Relaxed structures from a DFT study of these cases:
- an O vacancy near the interface of amorphous HfO2 on amorphous In3GaZn2O8
- an O vacancy with added N near the interface of amorphous HfO2 on amorphous In3GaZn2O8

They can include metastable forms and reference structures, such as a clean host or a free molecule. Learned potentials proposed many of the starting structures, and made any amorphous part.

A periodic cell (Ga10Hf40In30NO159Zn20, charge +1), relaxed in r2SCAN:
260
Lattice="11 0 0 0 11 0 0 0 26.6804" pbc="T T T"
O 4.389 5.724 0.35
In 1.746 9.251 0.297
O 5.093 10.991 0.522
O 3.494 8.248 0.737
Ga 0.857 4.076 0.75
O 10.523 5.383 0.922
In 9.643 1.832 0.96
Zn 5.071 1.863 1.076
O 0.426 7.774 1.142
O 7.012 5.292 1.434
Zn 6.925 7.387 1.448
O 7.446 9.646 1.492
O 8.875 7.335 1.616
In 9.639 9.389 1.807
O 0.582 2.615 1.92
O 0.72 10.198 1.932
In 1.866 0.95 2.038
O 1.955 5.035 2.001
In 4.865 9.493 1.969
In 3.668 6.488 2.116
Zn 7.238 0.412 2.274
In 8.889 5.249 2.335
O 3.564 2.162 2.395
Ga 0.748 6.443 2.419
O 9.252 0.403 2.482
O 6.408 2.259 2.517
Zn 5.926 4.111 2.457
O 9.134 3.188 2.761
O 5.392 7.597 2.77
O 3.137 10.398 2.957
Zn 3.024 3.78 3.319
O 2.134 7.317 3.314
O 4.596 5.002 3.48
O 5.797 10.698 3.53
O 10.529 5.88 3.675
Zn 4.284 0.879 3.785
In 1.568 9.226 3.755
O 10.29 9.081 3.9
Zn 7.747 2.416 3.96
In 10.969 3.414 3.977
O 0.681 1.296 4.244
O 7.901 5.614 4.228
In 9.957 0.122 4.522
In 9.242 7.364 4.643
In 5.766 6.567 4.658
O 1.846 3.877 4.831
O 8.015 0.681 4.93
O 7.282 8.073 4.876
In 6.64 9.926 5.3
O 3.486 1.381 5.409
O 7.048 3.076 5.661
O 9.786 3.67 5.658
O 3.856 6.88 5.739
Ga 8.072 4.639 5.843
O 1.862 9.168 5.818
In 1.529 1.351 6.202
In 2.589 5.255 6.215
O 6.295 5.465 6.329
O 4.735 9.696 6.328
O 10.7 0.087 6.519
O 9.88 7.981 6.515
Ga 3.387 8.426 6.599
Ga 4.215 0.415 6.802
Zn 5.455 3.564 6.806
In 7.601 1.415 6.95
Zn 0.301 9.206 6.962
O 7.476 10.338 7.158
O 5.528 1.547 7.355
O 8.773 5.36 7.442
O 0.981 5.569 7.447
O 3.775 4.169 7.472
In 10.529 4.027 7.682
O 2.686 0.375 7.795
O 0.814 2.329 7.942
Ga 9.065 7.136 7.878
O 9.045 2.332 8.086
Zn 6.411 6.03 8.126
O 2.942 8.095 8.409
In 10.296 0.58 8.554
O 6.303 4.017 8.723
O 7.469 7.615 8.688
O 0.511 9.757 8.865
Zn 1.357 6.692 8.979
In 6.979 9.734 9.049
O 10.333 7.069 9.225
Zn 5.338 1.31 9.353
Zn 2.044 2.097 9.409
In 2.615 9.979 9.411
In 4.33 4.45 9.507
O 7.206 1.031 9.576
O 4.833 10.385 9.577
In 7.975 3.332 9.702
O 5.271 6.417 9.702
O 9.049 10.007 9.687
O 10.04 4.25 9.829
O 3.946 2.455 9.883
O 2.653 5.612 10.175
Ga 10.485 8.793 10.248
O 10.365 1.177 10.523
In 3.672 7.391 10.593
O 2.268 0.533 10.725
Ga 9.68 5.947 10.651
O 1.284 7.871 10.716
O 7.878 5.304 10.91
In 6.918 7.132 10.981
O 6.561 9.156 11.103
In 8.424 0.514 11.201
O 1.59 3.021 11.207
O 9.075 7.67 11.311
In 10.515 2.952 11.636
O 3.442 9.155 11.614
Ga 5.053 10.15 11.553
O 8.29 2.619 11.676
Zn 0.726 0.343 11.809
In 3.561 1.947 11.931
O 10.809 9.646 12.027
O 4.117 4.071 12.085
In 2.107 4.83 12.073
O 10.895 5.593 12.108
O 5.426 0.898 12.201
O 5.207 6.835 12.415
Zn 8.059 4.355 12.683
In 1.377 8.363 12.778
N 10.006 4.598 12.921
O 8.05 10.658 13.028
In 9.117 8.763 13.112
O 10.872 1.431 13.167
Ga 5.034 5.173 13.201
O 2.245 6.508 13.45
O 2.653 1.02 13.58
O 5.171 9.889 13.665
O 6.569 4.356 13.816
O 1.427 3.974 13.947
O 7.591 7.653 13.926
Zn 5.738 8.055 13.895
O 10.697 7.654 13.993
Hf 6.379 0.425 14.181
Hf 0.159 5.71 14.312
Zn 3.375 10.387 14.356
Hf 1.246 2.115 14.633
Zn 9.824 0.736 14.687
O 2.26 8.785 14.732
O 4.309 5.305 14.939
O 5.239 1.969 15.052
O 8.108 0.478 15.378
Hf 3.111 6.968 15.388
O 0.502 0.006 15.455
O 10.43 2.557 15.502
Zn 8.024 6.677 15.468
O 9.57 5.491 15.56
Hf 5.801 3.934 15.747
O 4.884 7.974 15.666
O 1.413 5.977 16.02
O 2.469 2.384 16.239
O 5.891 10.788 16.167
O 3.148 10.739 16.317
O 7.482 2.837 16.378
O 6.792 5.501 16.483
Hf 9.285 3.773 16.579
Hf 1.393 9.781 16.658
Hf 4.366 1.246 16.832
O 7.674 7.957 17.004
Hf 5.823 8.943 17.181
Hf 7.792 0.906 17.303
O 4.676 3.43 17.338
O 2.598 7.828 17.383
O 10.813 8.209 17.382
O 0.164 4.166 17.636
O 9.498 10.698 17.671
Hf 2.038 3.332 17.924
Hf 0.905 6.561 17.916
O 9.287 2.125 18.201
O 8.697 4.755 18.247
O 5.958 1.292 18.303
Hf 9.061 8.8 18.327
Hf 7.078 6.045 18.41
O 5.373 7.419 18.472
O 4.535 9.908 18.536
O 7.246 10.036 18.503
O 1.309 10.68 18.484
O 3.385 1.892 18.677
O 2.286 5.145 18.84
O 0.915 2.153 19.128
Hf 10.513 0.569 19.233
O 6.015 4.81 19.404
Hf 3.69 8.168 19.432
Hf 5.249 3.002 19.457
Hf 10.114 3.714 19.489
O 8.384 7.224 19.516
O 10.752 5.883 19.59
O 1.546 7.681 19.746
O 10.072 9.473 19.979
Hf 5.941 10.723 20.035
Hf 2.529 0.677 20.096
O 6.852 2.409 20.491
O 4.54 1.043 20.729
O 9.851 1.952 20.701
O 3.668 6.605 20.743
O 2.739 9.707 20.745
O 8.752 4.517 20.762
Hf 1.584 5.742 20.763
O 5.121 9.061 20.93
O 0.655 0.184 21.016
O 0.529 3.977 21.09
O 4.314 3.692 21.167
Hf 9.333 6.368 21.184
Hf 0.728 9.083 21.221
O 7.383 10.659 21.374
O 2.317 1.915 21.728
O 0.156 6.983 21.929
Hf 7.512 3.456 21.984
Hf 0.331 2.111 22.116
O 8.052 7.625 22.112
Hf 4.459 5.487 22.272
O 6.466 5.189 22.406
O 2.308 5.625 22.627
Hf 3.94 9.128 22.62
Hf 4.17 2.142 22.669
Hf 8.229 9.538 22.683
O 1.996 8.568 22.842
O 10.249 9.407 22.8
O 4.222 0.027 23.125
O 8.919 5.404 23.111
O 6.219 2.343 23.246
O 8.932 2.611 23.267
O 4.854 7.369 23.305
O 0.629 0.66 23.743
O 4.079 4.036 23.655
O 0.473 3.235 23.83
Hf 7.297 6.593 23.829
Hf 1.382 6.886 23.888
O 7.302 8.655 24.287
O 8.645 10.929 24.264
Hf 9.767 4.195 24.544
O 3.233 1.823 24.569
Hf 7.546 1.703 24.689
Hf 10.528 10.243 24.717
O 6.156 0.188 24.933
O 10.96 5.903 24.936
O 3.779 9.189 24.869
O 5.784 5.781 25.007
O 2.831 6.308 25.104
Hf 4.148 0.111 25.277
Hf 1.207 1.88 25.295
O 0.612 8.502 25.262
O 8.078 3.51 25.485
O 8.417 6.275 25.527
Hf 3.893 4.303 25.623
Hf 4.524 7.374 25.612
Hf 7.3 9.891 26.099
O 10.867 0.556 26.221
O 10.626 3.115 26.204
O 9.311 9.146 26.234
O 5.332 3.125 26.345
O 2.197 3.5 26.299
Zn 6.794 4.679 26.31
Hf 10.049 7.106 26.379
O 2.407 0.301 26.524
O 6.068 8.284 26.581
O 7.947 0.963 26.652

A periodic cell (Ga10Hf40In30NO159Zn20, net moment 1 μB), relaxed in r2SCAN:
260
Lattice="11 0 0 0 11 0 0 0 26.6804" pbc="T T T"
O 4.327 5.725 0.323
In 1.72 9.259 0.285
O 5.078 10.975 0.496
Ga 0.825 4.083 0.739
O 3.47 8.25 0.722
O 10.492 5.386 0.891
In 9.611 1.829 0.952
Zn 5.075 1.851 1.064
O 0.401 7.771 1.12
O 6.981 5.282 1.43
Zn 6.9 7.384 1.427
O 7.416 9.647 1.48
O 8.848 7.331 1.579
In 9.626 9.371 1.81
O 0.555 2.611 1.889
O 0.712 10.191 1.925
O 1.927 5.027 2.004
In 4.854 9.492 1.972
In 1.846 0.952 2.063
In 3.662 6.478 2.117
Zn 7.236 0.378 2.343
In 8.871 5.254 2.325
O 3.56 2.157 2.386
Ga 0.735 6.453 2.408
O 9.245 0.388 2.474
O 6.388 2.226 2.535
Zn 5.931 4.085 2.481
O 9.115 3.185 2.742
O 5.386 7.588 2.76
O 3.14 10.404 2.956
Zn 3.019 3.773 3.319
O 2.126 7.32 3.297
O 4.59 4.994 3.477
O 5.798 10.663 3.562
O 10.52 5.868 3.662
Zn 4.307 0.886 3.777
In 1.579 9.227 3.77
O 10.293 9.056 3.902
Zn 7.76 2.404 3.964
In 10.973 3.418 3.958
O 0.716 1.284 4.206
O 7.891 5.596 4.225
In 9.988 0.108 4.515
In 5.782 6.548 4.663
In 9.259 7.349 4.692
O 8.037 0.657 4.939
O 1.862 3.825 4.859
O 7.294 8.053 4.901
In 6.667 9.908 5.345
O 3.55 1.374 5.431
O 9.792 3.641 5.644
O 7.059 3.059 5.668
O 3.881 6.854 5.741
Ga 8.086 4.624 5.841
O 1.912 9.148 5.833
In 1.58 1.381 6.168
In 2.63 5.214 6.233
O 6.317 5.448 6.355
O 4.771 9.685 6.377
O 10.771 0.078 6.5
O 9.915 7.962 6.567
Ga 3.432 8.399 6.611
Ga 4.267 0.414 6.832
Zn 5.499 3.55 6.846
In 7.655 1.406 6.951
Zn 0.347 9.191 6.962
O 7.515 10.329 7.216
O 5.589 1.536 7.406
O 8.813 5.337 7.43
O 3.82 4.149 7.518
O 1.013 5.543 7.452
In 10.552 3.998 7.67
O 2.744 0.396 7.843
O 0.872 2.327 7.925
Ga 9.162 7.073 7.944
O 9.087 2.308 8.101
Zn 6.48 6.011 8.149
O 3.017 8.063 8.435
In 10.37 0.575 8.524
O 6.386 4.029 8.798
O 7.563 7.55 8.772
O 0.572 9.733 8.87
Zn 1.42 6.655 8.986
In 7.067 9.665 9.107
Zn 2.165 2.037 9.345
O 10.413 6.988 9.299
Zn 5.435 1.266 9.391
In 2.688 9.943 9.423
In 4.385 4.431 9.549
O 4.954 10.34 9.62
O 7.298 1.086 9.704
O 9.123 9.979 9.72
In 8.028 3.295 9.788
O 10.029 4.234 9.814
O 5.366 6.378 9.767
O 4.045 2.426 9.898
O 2.713 5.621 10.193
Ga 10.558 8.747 10.245
O 10.473 1.191 10.477
In 3.762 7.378 10.617
O 2.362 0.499 10.735
O 1.341 7.883 10.732
Ga 9.793 5.872 10.832
In 7.015 7.025 11.054
In 8.585 0.482 11.226
O 1.698 2.995 11.163
O 6.676 9.097 11.193
O 8.019 5.204 11.3
O 9.162 7.625 11.334
In 10.649 3.025 11.577
O 3.53 9.134 11.635
Ga 5.15 10.109 11.588
Zn 0.777 0.311 11.74
O 8.524 2.587 11.761
In 3.601 1.945 11.927
O 4.099 4.074 12.114
In 2.094 4.833 12.078
O 10.842 9.636 12.063
O 5.468 0.892 12.247
O 10.92 5.214 12.192
O 5.29 6.816 12.473
In 1.36 8.275 12.785
Zn 8.173 4.031 13.022
O 10.906 1.444 13.077
In 9.147 8.732 13.097
O 8.211 10.71 13.111
Ga 5.044 5.156 13.223
O 2.277 6.465 13.479
O 2.693 1.006 13.594
O 5.232 9.872 13.683
O 6.458 4.167 13.822
O 1.354 3.863 13.941
O 10.672 7.457 13.911
O 7.672 7.678 14.042
Zn 5.807 8.025 13.952
Hf 6.339 0.482 14.217
Zn 3.412 10.315 14.347
Zn 9.671 0.71 14.429
Hf 0.147 5.545 14.423
N 9.559 4.039 14.468
Hf 1.248 1.97 14.597
O 2.169 8.813 14.706
O 4.373 5.384 14.988
O 5.188 1.995 15.086
O 10.116 2.794 15.153
O 8.044 0.616 15.392
Hf 3.089 6.994 15.389
O 0.365 0.164 15.47
Zn 8.335 6.863 15.586
O 4.837 8.038 15.66
Hf 5.79 3.956 15.769
O 1.534 5.815 15.993
O 2.373 2.373 16.233
O 9.973 5.995 16.206
O 5.824 10.819 16.167
O 3.067 10.764 16.274
O 7.102 5.428 16.37
O 7.375 2.866 16.508
Hf 9.107 3.994 16.583
Hf 1.3 9.817 16.651
Hf 4.292 1.264 16.84
O 7.59 7.997 17.049
Hf 5.75 8.997 17.19
Hf 7.742 0.982 17.326
O 4.56 3.468 17.309
O 2.431 7.889 17.298
O 10.743 8.355 17.365
O 0.075 4.103 17.562
Hf 0.624 6.502 17.711
O 9.423 10.746 17.68
Hf 1.992 3.38 17.891
O 9.273 2.176 18.142
O 5.882 1.315 18.311
Hf 7.034 6.113 18.345
O 8.596 4.776 18.355
O 5.255 7.434 18.406
Hf 8.99 8.873 18.36
O 4.441 9.948 18.514
O 7.173 10.07 18.52
O 1.263 10.714 18.456
O 3.329 1.932 18.67
O 2.141 5.224 18.746
O 0.884 2.184 19.12
Hf 10.474 0.615 19.214
O 5.921 4.872 19.279
Hf 5.199 3.051 19.428
Hf 3.552 8.194 19.372
Hf 10.061 3.72 19.469
O 10.66 5.898 19.515
O 8.302 7.252 19.509
O 1.437 7.749 19.728
O 9.988 9.534 19.994
Hf 5.863 10.734 20.042
Hf 2.478 0.719 20.091
O 6.807 2.502 20.467
O 4.488 1.078 20.724
O 9.797 1.967 20.671
Hf 1.503 5.81 20.667
O 3.588 6.629 20.666
O 2.681 9.741 20.722
O 8.743 4.511 20.8
O 5.049 9.069 20.896
O 0.609 0.219 20.994
O 4.26 3.726 21.126
O 0.481 4.01 21.05
Hf 9.261 6.381 21.167
Hf 0.672 9.11 21.203
O 7.298 10.693 21.386
O 2.267 1.95 21.724
O 0.073 7.007 21.884
Hf 7.457 3.503 21.997
Hf 0.279 2.152 22.1
O 7.998 7.649 22.099
Hf 4.378 5.524 22.221
O 6.395 5.23 22.366
O 2.241 5.663 22.549
Hf 3.886 9.145 22.597
Hf 4.126 2.171 22.652
Hf 8.182 9.563 22.672
O 1.942 8.582 22.814
O 10.201 9.423 22.79
O 4.165 0.047 23.105
O 8.838 5.417 23.11
O 6.17 2.367 23.235
O 8.898 2.627 23.251
O 4.799 7.384 23.266
O 4.021 4.072 23.612
O 0.583 0.687 23.725
O 0.436 3.262 23.809
Hf 7.236 6.618 23.82
Hf 1.335 6.891 23.851
O 8.611 10.948 24.243
O 7.254 8.682 24.267
Hf 9.724 4.207 24.533
O 3.209 1.856 24.555
Hf 7.509 1.714 24.677
Hf 10.491 10.254 24.706
O 3.744 9.202 24.846
O 6.12 0.203 24.907
O 10.908 5.92 24.899
O 5.733 5.789 24.991
O 2.788 6.318 25.053
O 0.577 8.513 25.241
Hf 4.112 0.126 25.259
Hf 1.169 1.89 25.284
O 8.028 3.531 25.46
O 8.366 6.303 25.513
Hf 3.863 4.301 25.592
Hf 4.472 7.384 25.607
Hf 7.257 9.909 26.096
O 10.838 0.559 26.208
O 10.583 3.116 26.178
O 9.271 9.159 26.212
O 5.296 3.121 26.324
O 2.154 3.527 26.266
Zn 6.751 4.694 26.304
Hf 10.01 7.119 26.358
O 2.379 0.314 26.494
O 7.918 0.976 26.624
O 6.043 8.275 26.552

A periodic cell (Ga10Hf40In30NO159Zn20, net moment 1 μB), relaxed in r2SCAN:
260
Lattice="11 0 0 0 11 0 0 0 26.6804" pbc="T T T"
O 4.362 5.716 0.332
In 1.739 9.243 0.293
O 5.087 10.969 0.498
Ga 0.83 4.068 0.74
O 3.493 8.24 0.724
In 9.615 1.819 0.948
O 10.498 5.37 0.89
Zn 5.073 1.839 1.082
O 0.426 7.747 1.114
O 6.996 5.269 1.416
Zn 6.907 7.365 1.429
O 7.429 9.65 1.478
O 8.857 7.324 1.555
In 9.629 9.371 1.804
O 0.558 2.598 1.888
O 0.713 10.177 1.918
O 1.938 5.021 1.995
In 4.862 9.489 1.977
In 1.845 0.942 2.067
In 3.669 6.474 2.115
In 8.88 5.252 2.325
Zn 7.24 0.374 2.358
O 3.561 2.145 2.398
Ga 0.747 6.44 2.415
O 9.249 0.389 2.475
O 6.408 2.232 2.515
Zn 5.935 4.091 2.484
O 9.125 3.186 2.737
O 5.397 7.585 2.756
O 3.137 10.39 2.957
Zn 3.026 3.766 3.325
O 2.134 7.313 3.305
O 4.592 4.996 3.48
O 5.794 10.665 3.566
O 10.518 5.876 3.661
Zn 4.287 0.866 3.8
In 1.57 9.219 3.771
O 10.287 9.06 3.892
Zn 7.763 2.418 3.955
In 10.97 3.41 3.962
O 0.713 1.282 4.211
O 7.884 5.62 4.211
In 9.979 0.11 4.52
In 5.771 6.572 4.668
In 9.251 7.36 4.686
O 1.851 3.849 4.845
O 8.028 0.672 4.934
O 7.287 8.073 4.914
O 3.533 1.388 5.44
In 6.661 9.927 5.364
O 7.041 3.088 5.642
O 9.772 3.652 5.637
O 3.87 6.89 5.742
Ga 8.072 4.65 5.829
O 1.892 9.18 5.834
In 1.559 1.379 6.184
In 2.608 5.248 6.215
O 6.309 5.475 6.353
O 4.76 9.717 6.384
O 10.734 0.114 6.515
O 9.899 8.013 6.546
Ga 3.416 8.437 6.612
Zn 5.483 3.584 6.827
Ga 4.257 0.445 6.854
In 7.644 1.452 6.932
Zn 0.326 9.235 6.969
O 7.495 10.383 7.235
O 5.58 1.576 7.407
O 8.809 5.386 7.399
O 0.99 5.579 7.431
O 3.8 4.176 7.489
In 10.532 4.031 7.66
O 2.719 0.414 7.84
O 0.841 2.353 7.925
Ga 9.132 7.127 7.916
O 9.06 2.347 8.1
Zn 6.469 6.051 8.15
O 2.983 8.11 8.431
In 10.323 0.617 8.555
O 7.542 7.601 8.749
O 6.367 4.068 8.777
O 0.523 9.781 8.874
Zn 1.39 6.712 8.956
In 7.043 9.699 9.116
Zn 2.124 2.072 9.347
O 10.392 7.053 9.265
Zn 5.422 1.332 9.395
In 2.636 9.98 9.436
In 4.369 4.462 9.517
O 4.926 10.413 9.601
O 9.072 10.062 9.749
O 7.275 1.212 9.775
In 8.002 3.344 9.796
O 9.999 4.279 9.794
O 5.346 6.416 9.758
O 3.999 2.464 9.888
O 2.689 5.649 10.137
Ga 10.518 8.814 10.261
O 10.425 1.256 10.515
In 3.729 7.408 10.595
O 2.294 0.543 10.728
O 1.315 7.918 10.725
Ga 9.767 5.945 10.762
In 6.962 7.083 11.099
O 1.644 3.021 11.164
O 7.979 5.29 11.206
O 6.579 9.111 11.159
In 8.557 0.586 11.287
O 9.152 7.691 11.315
In 10.606 3.081 11.591
O 3.482 9.182 11.601
Ga 5.096 10.17 11.558
Zn 0.749 0.411 11.833
O 8.499 2.738 11.843
In 3.556 1.953 11.925
In 2.08 4.866 12.006
O 10.825 9.71 12.044
O 4.059 4.07 12.087
O 10.911 5.284 12.116
O 5.43 0.922 12.244
O 5.126 6.816 12.444
In 1.38 8.383 12.767
Zn 8.087 4.311 12.966
In 9.115 8.787 13.099
O 8.07 10.678 13.062
O 10.803 1.524 13.161
Ga 4.934 5.161 13.232
O 2.2 6.472 13.434
O 2.598 0.988 13.547
O 5.159 9.905 13.678
O 6.404 4.278 13.842
O 7.532 7.625 13.783
O 1.298 3.912 13.918
O 10.674 7.61 13.888
Zn 5.669 8.071 13.86
Hf 6.347 0.448 14.199
Hf 0.158 5.687 14.243
Zn 3.346 10.382 14.331
N 9.402 4.509 14.452
Hf 1.205 2.071 14.633
Zn 9.806 0.648 14.685
O 2.277 8.754 14.693
O 4.207 5.276 14.973
O 5.182 1.948 15.084
O 0.445 10.789 15.325
O 8.065 0.522 15.384
Zn 7.774 6.764 15.424
Hf 3.08 6.958 15.382
O 9.425 5.662 15.505
O 4.87 7.958 15.657
O 10.534 2.261 15.761
Hf 5.74 3.916 15.775
O 1.329 6.017 15.958
O 2.474 2.362 16.206
O 5.858 10.78 16.177
O 3.1 10.714 16.293
O 7.436 2.858 16.392
Hf 9.31 3.694 16.433
O 6.667 5.548 16.459
Hf 1.361 9.727 16.646
Hf 4.31 1.212 16.842
O 7.635 7.993 16.975
Hf 5.776 8.944 17.184
Hf 7.745 0.918 17.31
O 4.581 3.429 17.362
O 2.557 7.814 17.352
O 10.77 8.19 17.372
O 0.156 4.222 17.549
O 9.45 10.704 17.656
Hf 2.022 3.324 17.879
Hf 0.861 6.529 17.892
O 8.697 4.777 18.093
O 9.215 2.138 18.202
O 5.908 1.29 18.304
Hf 9.027 8.805 18.317
Hf 7.077 6.013 18.383
O 1.257 10.691 18.446
O 5.343 7.42 18.474
O 4.485 9.917 18.527
O 7.204 10.035 18.512
O 3.325 1.866 18.67
O 2.253 5.139 18.811
O 0.851 2.187 19.072
Hf 10.474 0.59 19.201
Hf 10.066 3.731 19.407
O 6.003 4.784 19.366
Hf 3.664 8.159 19.431
Hf 5.201 2.995 19.453
O 8.355 7.221 19.488
O 10.713 5.879 19.554
O 1.516 7.671 19.723
O 10.036 9.472 19.962
Hf 5.904 10.728 20.036
Hf 2.484 0.67 20.096
O 6.806 2.394 20.484
O 8.67 4.528 20.65
O 4.493 1.043 20.723
O 9.807 1.973 20.666
Hf 1.55 5.734 20.742
O 3.638 6.593 20.728
O 2.695 9.707 20.729
O 5.078 9.058 20.917
O 0.607 0.192 20.986
O 4.267 3.696 21.149
O 0.464 3.99 21.058
Hf 9.304 6.348 21.154
Hf 0.689 9.077 21.2
O 7.337 10.647 21.38
O 2.271 1.924 21.712
O 0.128 6.975 21.896
Hf 7.509 3.451 21.956
Hf 0.274 2.126 22.097
O 8.035 7.605 22.09
Hf 4.43 5.485 22.265
O 6.436 5.173 22.382
O 2.274 5.612 22.604
Hf 3.909 9.122 22.618
Hf 4.136 2.142 22.657
Hf 8.209 9.519 22.669
O 1.968 8.56 22.822
O 10.232 9.391 22.779
O 8.89 5.351 23.041
O 4.181 0.026 23.109
O 6.197 2.34 23.21
O 8.929 2.59 23.23
O 4.83 7.361 23.282
O 4.055 4.033 23.643
O 0.593 0.662 23.719
O 0.448 3.24 23.809
Hf 7.277 6.571 23.808
Hf 1.364 6.878 23.873
O 8.63 10.911 24.23
O 7.285 8.635 24.264
Hf 9.739 4.197 24.533
Hf 7.531 1.683 24.649
O 3.209 1.824 24.553
Hf 10.511 10.232 24.703
O 6.136 0.177 24.9
O 10.944 5.894 24.905
O 3.769 9.182 24.85
O 5.769 5.774 24.993
O 2.816 6.303 25.077
O 0.596 8.492 25.244
Hf 4.126 0.108 25.267
Hf 1.177 1.872 25.278
O 8.03 3.504 25.426
O 8.429 6.233 25.465
Hf 3.864 4.292 25.614
Hf 4.511 7.367 25.609
Hf 7.28 9.894 26.092
O 10.847 0.54 26.2
O 10.588 3.1 26.175
O 9.288 9.136 26.207
O 5.292 3.107 26.339
O 2.159 3.503 26.271
Zn 6.755 4.642 26.304
Hf 10.035 7.101 26.359
O 2.389 0.292 26.497
O 7.94 0.958 26.6
O 6.07 8.265 26.555
